Relaxed structures: Fm-3m HoS(100) on P21/c Co2Al9(001)

5 cells of HoS(100) on 2 of Co2Al9(001), with [031] along [110]; the film is strained by +1.9% and +0.4% in the plane and −0.1% along its normal. The learned potential PET-MAD placed the film on the substrate, for up to three pairs of terminations. DFT then relaxed up to 6 Å on each side of the interface, with the rest of the substrate held and the rest of the film rigid, and the same atoms of each slab alone.

The interface (54 Al, 12 Co, 25 Ho and 25 S atoms), relaxed in r2SCAN+rVV10:
116
Lattice="6.127 6.2156 0 -6.127 6.2156 0 0 0 38.4" pbc="T T F"
Al -0.085 0.466 6.839
Al -0.085 6.682 6.839
Al -1.37 3.06 6.919
Al -3.649 7.984 6.947
Al 2.478 7.984 6.947
Al -1.37 9.276 6.919
Al 1.151 4.339 7.014
Al 1.151 10.555 7.014
Al -2.509 5.468 7.395
Al 3.618 5.468 7.395
Co 0.536 2.356 8.234
Co 0.536 8.572 8.234
Al -4.653 6.437 9.009
Al 1.474 6.437 9.009
Al -1.591 7.575 8.973
Al 4.536 7.575 8.973
Al 2.643 3.346 9.172
Al -0.476 4.42 9.19
Al 2.643 9.562 9.172
Al -0.476 10.636 9.19
Co -2.551 5.492 9.819
Co 3.576 5.492 9.819
Al 0.484 2.414 10.768
Al 0.484 8.63 10.768
Al -4.502 4.986 11.229
Al 1.625 4.986 11.229
Al -0.775 6.21 11.182
Al 5.352 6.21 11.182
Al -3.18 7.426 11.174
Al 2.947 7.426 11.174
Al -2.048 3.813 11.523
Al -2.048 10.029 11.523
Co -5.146 6.946 12.564
Co 0.981 6.946 12.564
Al 1.946 9.079 13.104
Al -1.137 1.741 13.16
Al 1.901 2.874 13.207
Al -1.068 8.026 13.195
Al 2.976 5.928 13.355
Al -2.996 6.026 13.409
Al 0.08 11.011 13.395
Al 0.005 4.92 13.455
Co -2.089 3.843 13.997
Co -2.075 10.047 13.961
Al -5.077 6.939 15.002
Al 0.92 6.935 15.071
Al 4.617 5.822 15.292
Al 3.325 8.211 15.307
Al -0.274 3.102 15.352
Al -4.135 4.329 15.353
Al 2.253 4.335 15.502
Al -2.716 8.168 15.467
Al -1.683 5.574 15.735
Al -0.483 9.565 15.709
Co 1.499 8.537 16.816
Co 1.3 2.396 16.893
Al 0.393 4.842 17.34
Al 2.718 6.477 17.288
Al -0.386 0.805 17.405
Co 4.575 4.985 17.447
Al -0.667 7.523 17.386
Al -3.646 6.548 17.523
Al -2.779 3.657 17.581
Al 0.603 10.431 17.912
Al 2.74 3.775 18.116
Co -1.633 5.571 18.409
Ho -0.104 2.989 19.672
Ho 1.083 6.777 19.807
Ho 4.774 5.47 20.027
Ho -2.527 7.89 20.271
Ho -3.741 4.341 20.373
S -5.055 6.8 20.546
S 3.566 7.99 20.494
S 2.26 4.239 20.564
S -1.218 5.457 20.561
S -0.086 9.198 20.555
S 4.782 5.498 23.118
S 1.123 6.742 23.139
S -2.558 7.985 23.126
S -0.111 3.012 23.161
Ho 2.347 4.242 23.224
S -3.786 4.254 23.159
Ho -1.354 5.509 23.194
Ho -5.005 6.725 23.199
Ho 3.572 7.993 23.178
Ho -0.105 9.239 23.201
Ho -0.105 3.011 25.926
Ho -3.781 4.254 25.926
S 2.346 4.254 25.926
S -1.33 5.497 25.926
Ho 4.797 5.498 25.926
S -5.006 6.741 25.926
Ho 1.121 6.741 25.926
Ho -2.556 7.984 25.926
S 3.571 7.984 25.926
S -0.105 9.227 25.926
S -0.106 3.013 28.641
S -3.782 4.256 28.641
S 4.796 5.499 28.641
S 1.12 6.742 28.641
S -2.557 7.985 28.641
Ho 2.345 4.255 28.706
Ho -1.331 5.498 28.706
Ho -5.007 6.741 28.706
Ho 3.571 7.984 28.706
Ho -0.105 9.228 28.706
Ho -0.105 3.013 31.269
Ho -3.781 4.256 31.269
Ho 4.797 5.499 31.269
Ho 1.12 6.742 31.269
Ho -2.556 7.986 31.269
S 2.346 4.256 31.567
S -1.33 5.499 31.567
S -5.006 6.742 31.567
S 3.571 7.986 31.567
S -0.105 9.229 31.567

The strained slab of Fm-3m HoS(100) alone (25 Ho and 25 S atoms), relaxed in r2SCAN+rVV10:
50
Lattice="6.127 6.2156 0 -6.127 6.2156 0 0 0 25.6" pbc="T T F"
S 2.326 4.273 7.196
S -1.35 5.516 7.196
S -5.026 6.759 7.196
S 3.552 8.002 7.196
S -0.124 9.245 7.196
Ho -0.124 3.03 7.536
Ho -3.8 4.273 7.536
Ho 4.777 5.516 7.536
Ho 1.101 6.759 7.536
Ho -2.575 8.002 7.536
Ho 2.327 4.273 10.019
Ho -1.35 5.516 10.019
Ho -5.026 6.759 10.019
Ho 3.552 8.002 10.019
Ho -0.124 9.245 10.019
S -0.124 3.03 10.132
S -3.8 4.273 10.132
S 4.777 5.516 10.132
S 1.101 6.759 10.132
S -2.575 8.002 10.132
Ho -0.124 3.03 12.801
Ho -3.8 4.273 12.801
S 2.327 4.273 12.801
S -1.349 5.516 12.801
Ho 4.778 5.516 12.801
S -5.025 6.759 12.801
Ho 1.102 6.759 12.801
Ho -2.575 8.002 12.801
S 3.552 8.002 12.801
S -0.124 9.245 12.801
S -0.125 3.031 15.516
S -3.801 4.274 15.516
S 4.777 5.517 15.516
S 1.101 6.76 15.516
S -2.575 8.004 15.516
Ho 2.326 4.274 15.582
Ho -1.35 5.517 15.582
Ho -5.026 6.76 15.582
Ho 3.552 8.003 15.582
Ho -0.124 9.246 15.582
Ho -0.124 3.031 18.144
Ho -3.8 4.275 18.144
Ho 4.778 5.518 18.144
Ho 1.102 6.761 18.144
Ho -2.575 8.004 18.144
S 2.327 4.275 18.442
S -1.349 5.518 18.442
S -5.025 6.761 18.442
S 3.552 8.004 18.442
S -0.124 9.247 18.442

The interface (54 Al, 12 Co, 25 Ho and 25 S atoms), relaxed in r2SCAN+rVV10:
116
Lattice="6.127 6.2156 0 -6.127 6.2156 0 0 0 38.4" pbc="T T F"
Co 0.541 2.336 6.545
Co 0.541 8.552 6.545
Al -4.22 6.771 6.737
Al 1.907 6.771 6.737
Al -1.216 7.142 6.682
Al 4.911 7.142 6.682
Al 2.31 3.698 6.969
Al -0.872 4.049 6.977
Al 2.31 9.914 6.969
Al -0.873 10.265 6.977
Co -2.526 5.516 7.754
Co 3.601 5.516 7.754
Al 0.497 2.427 8.828
Al 0.497 8.642 8.828
Al -4.465 5.065 9.245
Al 1.662 5.065 9.245
Al -0.796 6.162 9.203
Al 5.331 6.162 9.203
Al -3.129 7.463 9.169
Al 2.998 7.463 9.169
Al -2.103 3.788 9.532
Al -2.103 10.004 9.532
Co -5.141 6.945 10.563
Co 0.986 6.945 10.563
Al -1.112 1.821 11.078
Al 1.908 2.89 11.117
Al -1.112 8.037 11.078
Al 1.908 9.106 11.117
Al -0.02 4.902 11.439
Al -3.037 5.996 11.43
Al 3.09 5.996 11.43
Al -0.02 11.118 11.439
Co -2.125 3.838 11.973
Co -2.125 10.053 11.973
Al -5.203 6.919 13.03
Al 0.921 6.921 13.026
Al -2.779 8.105 13.327
Al 3.351 8.121 13.333
Al -0.382 3.1 13.381
Al -4.099 4.29 13.384
Al 2.025 4.294 13.385
Al -0.39 9.304 13.386
Al 4.469 5.521 13.743
Al -1.662 5.511 13.795
Co 1.377 2.378 14.766
Co 1.374 8.592 14.758
Al -0.689 1.308 15.393
Al 2.337 6.477 15.403
Al -0.68 7.534 15.436
Al -3.794 6.489 15.451
Al -2.682 3.304 15.611
Al 0.42 4.424 15.628
Al -2.656 9.527 15.564
Al 0.424 10.661 15.59
Co 4.423 5.452 16.131
Co -1.71 5.455 16.223
Al 1.339 2.335 17.267
Al 1.344 8.553 17.256
Al 3.857 7.357 17.627
Al -3.623 4.931 17.681
Al 2.577 4.936 17.653
Al 0.155 6.082 17.688
Al -2.27 7.4 17.66
Al -1.15 9.867 17.744
Al 0.089 12.285 17.683
Al -1.15 3.61 17.77
Ho 1.934 6.736 20.135
Ho -2.943 9.185 20.149
Ho -0.504 1.797 20.151
Ho -1.73 5.495 20.182
Ho 0.744 10.466 20.181
S 0.757 4.233 20.776
S 4.395 5.503 20.778
S -4.203 6.754 20.775
S -0.473 7.996 20.775
S 3.155 9.192 20.778
S -1.719 5.493 23.332
S -0.497 1.764 23.357
Ho -2.943 3.007 23.401
Ho 0.73 4.248 23.399
Ho 4.407 5.492 23.389
Ho -4.171 6.736 23.399
S 1.954 6.734 23.361
Ho -0.497 7.981 23.401
S -2.943 9.221 23.352
S 0.733 10.467 23.351
Ho -0.495 1.764 26.144
S -2.946 3.007 26.144
S 0.73 4.25 26.144
Ho -1.72 5.494 26.144
S 4.407 5.494 26.144
S -4.171 6.737 26.144
Ho 1.956 6.737 26.144
S -0.495 7.98 26.144
Ho -2.946 9.223 26.144
Ho 0.73 10.466 26.144
S -0.494 1.766 28.86
Ho -2.945 3.008 28.925
Ho 0.731 4.251 28.925
S -1.719 5.495 28.86
Ho 4.407 5.494 28.925
Ho -4.171 6.737 28.925
S 1.957 6.738 28.86
Ho -0.494 7.981 28.925
S -2.945 9.224 28.86
S 0.731 10.467 28.86
Ho -0.495 1.766 31.488
Ho -1.72 5.495 31.488
Ho 1.956 6.739 31.488
Ho -2.946 9.225 31.488
Ho 0.731 10.468 31.488
S -2.946 3.009 31.785
S 0.73 4.252 31.785
S 4.407 5.495 31.785
S -4.171 6.739 31.785
S -0.495 7.982 31.785
